Relaxed structures: Pnma Cd2GeAs4(001) on P4/ncc Sr3SiO5(100)

3 cells of Cd2GeAs4(001) on 2 of Sr3SiO5(100), with [100] along [010]; the film is strained by −3.0% and −4.5% in the plane and +3.8% along its normal. The learned potential PET-MAD placed the film on the substrate, for up to three pairs of terminations. DFT then relaxed up to 6 Å on each side of the interface, with the rest of the substrate held and the rest of the film rigid, and the same atoms of each slab alone.

The interface (As96Cd48Ge24O120Si24Sr72), relaxed in r2SCAN+rVV10:
384
Lattice="6.9025 0 0 0 21.5743 0 0 0 61.44" pbc="T T F"
Sr 1.399 2.707 6.632
Sr 5.506 8.101 6.636
Sr 1.399 13.494 6.632
Sr 5.506 18.888 6.636
O 2.458 0.873 7.53
O 4.458 6.255 7.531
O 2.458 11.66 7.53
O 4.458 17.042 7.531
O 2.205 4.609 7.712
O 4.707 10.009 7.714
O 2.205 15.396 7.712
O 4.707 20.796 7.714
O 0.094 2.494 8.409
O 6.808 7.885 8.412
O 0.094 13.281 8.409
O 6.808 18.672 8.412
Si 3.485 0.018 8.476
Si 3.422 5.409 8.476
Si 3.485 10.805 8.476
Si 3.422 16.196 8.476
Sr 6.742 5.369 8.723
Sr 0.162 10.765 8.722
Sr 6.742 16.156 8.723
Sr 0.162 21.552 8.722
O 4.326 4.336 9.321
O 2.573 9.728 9.308
O 4.326 15.123 9.321
O 2.573 20.515 9.308
O 4.144 1.005 9.602
O 2.759 6.401 9.595
O 4.144 11.792 9.602
O 2.759 17.189 9.595
Sr 2.308 2.75 9.784
Sr 4.598 8.144 9.784
Sr 2.308 13.537 9.784
Sr 4.598 18.931 9.784
Sr 5.596 2.673 10.546
Sr 1.31 8.068 10.544
Sr 5.596 13.46 10.546
Sr 1.31 18.855 10.544
O 0.75 4.361 10.874
O 6.154 9.755 10.873
O 0.75 15.148 10.874
O 6.154 20.542 10.873
O 1.023 0.96 11.105
O 5.879 6.353 11.105
O 1.023 11.747 11.105
O 5.879 17.14 11.105
Sr 3.433 0.053 11.893
Si 0.019 5.38 11.921
Sr 3.47 5.446 11.889
Sr 3.433 10.84 11.893
Si 6.884 10.774 11.921
Si 0.019 16.167 11.921
Sr 3.47 16.233 11.889
Si 6.884 21.561 11.921
O 3.442 2.951 11.966
O 3.46 8.347 11.966
O 3.442 13.738 11.966
O 3.46 19.134 11.966
O 5.826 0.995 12.635
O 1.076 6.388 12.635
O 5.826 11.782 12.635
O 1.076 17.176 12.635
O 6.178 4.399 12.986
O 0.725 9.792 12.986
O 6.178 15.186 12.986
O 0.725 20.579 12.986
Sr 1.28 2.697 13.189
Sr 5.623 8.09 13.189
Sr 1.28 13.484 13.189
Sr 5.623 18.878 13.189
Sr 4.731 2.697 14.081
Sr 2.172 8.09 14.081
Sr 4.731 13.484 14.081
Sr 2.172 18.878 14.081
O 2.726 0.995 14.285
O 4.176 6.388 14.285
O 2.726 11.782 14.285
O 4.176 17.176 14.285
O 2.375 4.399 14.636
O 4.527 9.792 14.636
O 2.375 15.186 14.636
O 4.527 20.579 14.636
Si 3.451 0 15.361
O 0 2.415 15.361
Sr 0 5.318 15.361
Si 3.451 5.394 15.361
O 0 7.809 15.361
Sr 0 10.712 15.361
Si 3.451 10.787 15.361
O 0 13.202 15.361
Sr 0 16.105 15.361
Si 3.451 16.181 15.361
O 0 18.596 15.361
Sr 0 21.499 15.361
O 4.527 4.399 16.086
O 2.375 9.792 16.086
O 4.527 15.186 16.086
O 2.375 20.579 16.086
O 4.176 0.995 16.437
O 2.726 6.388 16.437
O 4.176 11.782 16.437
O 2.726 17.176 16.437
Sr 2.172 2.697 16.641
Sr 4.731 8.09 16.641
Sr 2.172 13.484 16.641
Sr 4.731 18.878 16.641
Sr 5.623 2.697 17.533
Sr 1.28 8.09 17.533
Sr 5.623 13.484 17.533
Sr 1.28 18.878 17.533
O 0.725 4.399 17.736
O 6.178 9.792 17.736
O 0.725 15.186 17.736
O 6.178 20.579 17.736
O 1.076 0.995 18.087
O 5.826 6.388 18.087
O 1.076 11.782 18.087
O 5.826 17.176 18.087
Si 0 0 18.812
Sr 3.451 0.075 18.812
O 3.451 2.979 18.812
Si 0 5.394 18.812
Sr 3.451 5.469 18.812
O 3.451 8.372 18.812
Si 0 10.787 18.812
Sr 3.451 10.862 18.812
O 3.451 13.766 18.812
Si 0 16.181 18.812
Sr 3.451 16.256 18.812
O 3.451 19.159 18.812
O 5.826 0.995 19.537
O 1.076 6.388 19.537
O 5.826 11.782 19.537
O 1.076 17.176 19.537
O 6.178 4.399 19.888
O 0.725 9.792 19.888
O 6.178 15.186 19.888
O 0.725 20.579 19.888
Sr 1.28 2.697 20.092
Sr 5.623 8.09 20.092
Sr 1.28 13.484 20.092
Sr 5.623 18.878 20.092
Sr 4.731 2.697 20.984
Sr 2.172 8.09 20.984
Sr 4.731 13.484 20.984
Sr 2.172 18.878 20.984
O 2.726 0.995 21.187
O 4.176 6.388 21.187
O 2.726 11.782 21.187
O 4.176 17.176 21.187
O 2.375 4.399 21.539
O 4.527 9.792 21.539
O 2.375 15.186 21.539
O 4.527 20.579 21.539
O 6.892 2.459 22.197
O 0.007 7.86 22.202
O 6.893 13.249 22.203
O 0.006 18.641 22.203
Si 3.469 0.01 22.255
Sr 6.885 5.342 22.316
Si 3.434 5.405 22.254
Sr 0.012 10.729 22.324
Si 3.469 10.799 22.255
Sr 6.887 16.123 22.32
Si 3.434 16.192 22.255
Sr 0.013 21.513 22.319
O 4.48 4.432 23.057
O 2.425 9.824 23.061
O 4.48 15.218 23.059
O 2.425 20.609 23.061
O 4.212 1.023 23.297
O 2.692 6.42 23.297
O 4.213 11.81 23.298
O 2.692 17.206 23.298
Sr 2.157 2.715 23.626
Sr 4.738 8.115 23.643
Sr 2.157 13.502 23.632
Sr 4.739 18.894 23.641
Sr 5.747 2.652 24.397
Sr 1.155 8.047 24.41
Sr 5.747 13.442 24.413
Sr 1.152 18.828 24.412
O 0.706 4.369 24.58
O 6.197 9.755 24.599
O 0.714 15.161 24.59
O 6.197 20.537 24.586
O 0.84 1.047 24.785
O 6.059 6.449 24.788
O 0.845 11.832 24.797
O 6.055 17.233 24.801
Sr 3.3 0.032 25.488
Sr 3.584 5.424 25.486
Sr 3.302 10.824 25.495
Sr 3.578 16.211 25.495
O 3.542 2.875 25.703
Si 0.032 5.381 25.676
O 3.333 8.269 25.743
Si 6.865 10.775 25.693
O 3.541 13.656 25.714
Si 0.027 16.163 25.69
O 3.332 19.046 25.745
Si 6.866 21.557 25.678
O 5.655 0.778 26.442
O 1.237 6.176 26.453
O 5.655 11.579 26.451
O 1.225 16.959 26.478
O 5.873 4.56 26.607
O 1.016 9.96 26.642
O 5.866 15.328 26.605
O 1.024 20.744 26.619
Sr 4.856 2.693 27.52
Sr 4.826 13.48 27.547
Sr 2.016 8.084 27.57
Sr 2.013 18.877 27.573
As 3.939 0.961 30.112
As 3.937 4.43 30.113
As 4.072 8.168 30.111
As 3.938 11.592 30.091
As 3.939 15.374 30.088
As 4.075 18.797 30.11
Cd 6.397 1.081 31.039
Cd 6.396 4.305 31.035
Cd 6.39 15.505 31.033
Cd 6.506 8.368 31.081
Cd 6.381 11.473 31.055
Cd 6.521 18.589 31.058
As 2.862 2.694 31.435
As 2.87 9.851 31.389
As 2.874 17.115 31.388
Ge 3.342 6.313 31.491
Ge 3.294 13.485 31.47
Ge 3.343 20.652 31.49
As 0.968 6.294 31.924
As 0.926 13.489 31.925
As 0.969 20.666 31.922
As 6.449 2.693 33.228
As 6.412 9.902 33.292
As 6.415 17.066 33.284
Ge 4.095 2.695 33.616
Ge 4.051 9.887 33.62
Ge 4.055 17.079 33.618
As 4.532 6.297 33.677
As 4.504 13.483 33.653
As 4.534 20.669 33.677
Cd 0.715 0.599 34.313
Cd 0.716 4.788 34.31
Cd 0.688 7.771 34.308
Cd 0.694 12.013 34.309
Cd 0.697 14.965 34.312
Cd 0.688 19.193 34.303
As 3.289 0.793 34.864
As 3.288 4.597 34.863
As 3.263 7.977 34.869
As 3.261 11.798 34.863
As 3.265 15.169 34.865
As 3.263 18.988 34.867
As 6.744 0.818 36.856
As 6.742 4.571 36.852
As 6.744 8.009 36.856
As 6.742 11.762 36.852
As 6.744 15.201 36.856
As 6.742 18.954 36.852
Cd 4.171 0.747 37.408
Cd 4.166 4.646 37.406
Cd 4.171 7.938 37.408
Cd 4.166 11.838 37.406
Cd 4.171 15.13 37.408
Cd 4.166 19.029 37.406
Ge 0.653 2.695 38.13
As 1.009 6.288 38.103
Ge 0.653 9.887 38.13
As 1.009 13.48 38.103
Ge 0.653 17.078 38.13
As 1.009 20.671 38.103
As 2.966 2.696 38.692
As 2.966 9.887 38.692
As 2.966 17.079 38.692
As 4.241 6.291 39.634
As 4.241 13.483 39.634
As 4.241 20.674 39.634
As 6.195 2.69 40.221
Ge 6.554 6.291 40.198
As 6.195 9.882 40.221
Ge 6.554 13.482 40.198
As 6.195 17.073 40.221
Ge 6.554 20.674 40.198
Cd 3.041 1.051 40.918
Cd 3.038 4.342 40.92
Cd 3.041 8.243 40.918
Cd 3.038 11.533 40.92
Cd 3.041 15.434 40.918
Cd 3.038 18.725 40.92
As 0.467 0.977 41.473
As 0.461 4.409 41.468
As 0.467 8.169 41.473
As 0.461 11.601 41.468
As 0.467 15.36 41.473
As 0.461 18.792 41.468
As 3.915 0.979 43.458
As 3.915 4.408 43.463
As 3.915 8.17 43.458
As 3.915 11.6 43.463
As 3.915 15.361 43.458
As 3.915 18.791 43.463
Cd 6.489 1.048 44.011
Cd 6.491 4.342 44.013
Cd 6.489 8.239 44.011
Cd 6.491 11.533 44.013
Cd 6.489 15.431 44.011
Cd 6.491 18.725 44.013
As 2.744 2.692 44.712
Ge 3.104 6.29 44.732
As 2.744 9.884 44.712
Ge 3.104 13.482 44.732
As 2.744 17.075 44.712
Ge 3.104 20.673 44.732
As 0.791 6.292 45.298
As 0.791 13.483 45.298
As 0.791 20.675 45.298
As 6.418 2.694 46.238
As 6.418 9.885 46.238
As 6.418 17.076 46.238
Ge 4.106 2.694 46.803
As 4.46 6.289 46.826
Ge 4.106 9.885 46.803
As 4.46 13.48 46.826
Ge 4.106 17.077 46.803
As 4.46 20.672 46.826
Cd 0.716 0.746 47.526
Cd 0.716 4.643 47.522
Cd 0.716 7.938 47.526
Cd 0.716 11.834 47.522
Cd 0.716 15.129 47.526
Cd 0.716 19.026 47.522
As 3.293 0.816 48.077
As 3.291 4.572 48.077
As 3.293 8.007 48.077
As 3.291 11.763 48.077
As 3.293 15.199 48.077
As 3.291 18.955 48.077
As 6.734 0.803 50.041
As 6.732 4.587 50.036
As 6.734 7.995 50.041
As 6.732 11.778 50.036
As 6.734 15.186 50.041
As 6.732 18.97 50.036
Cd 4.177 0.647 50.601
Cd 4.174 4.745 50.599
Cd 4.177 7.839 50.601
Cd 4.174 11.937 50.599
Cd 4.177 15.03 50.601
Cd 4.174 19.128 50.599
As 1.054 6.287 51.241
As 1.054 13.479 51.241
As 1.054 20.67 51.241
Ge 0.579 2.696 51.319
Ge 0.579 9.888 51.319
Ge 0.579 17.079 51.319
As 2.939 2.695 51.679
As 2.939 9.887 51.679
As 2.939 17.078 51.679
As 4.403 6.287 52.899
As 4.403 13.478 52.899
As 4.403 20.67 52.899
Ge 6.759 6.29 53.445
Ge 6.759 13.482 53.445
Ge 6.759 20.673 53.445
As 6.276 2.692 53.509
As 6.276 9.884 53.509
As 6.276 17.075 53.509
Cd 2.835 0.995 53.755
Cd 2.83 4.392 53.764
Cd 2.835 8.186 53.755
Cd 2.83 11.584 53.764
Cd 2.835 15.377 53.755
Cd 2.83 18.775 53.764
As 0.472 0.975 54.842
As 0.462 4.414 54.845
As 0.472 8.166 54.842
As 0.462 11.606 54.845
As 0.472 15.358 54.842
As 0.462 18.797 54.845
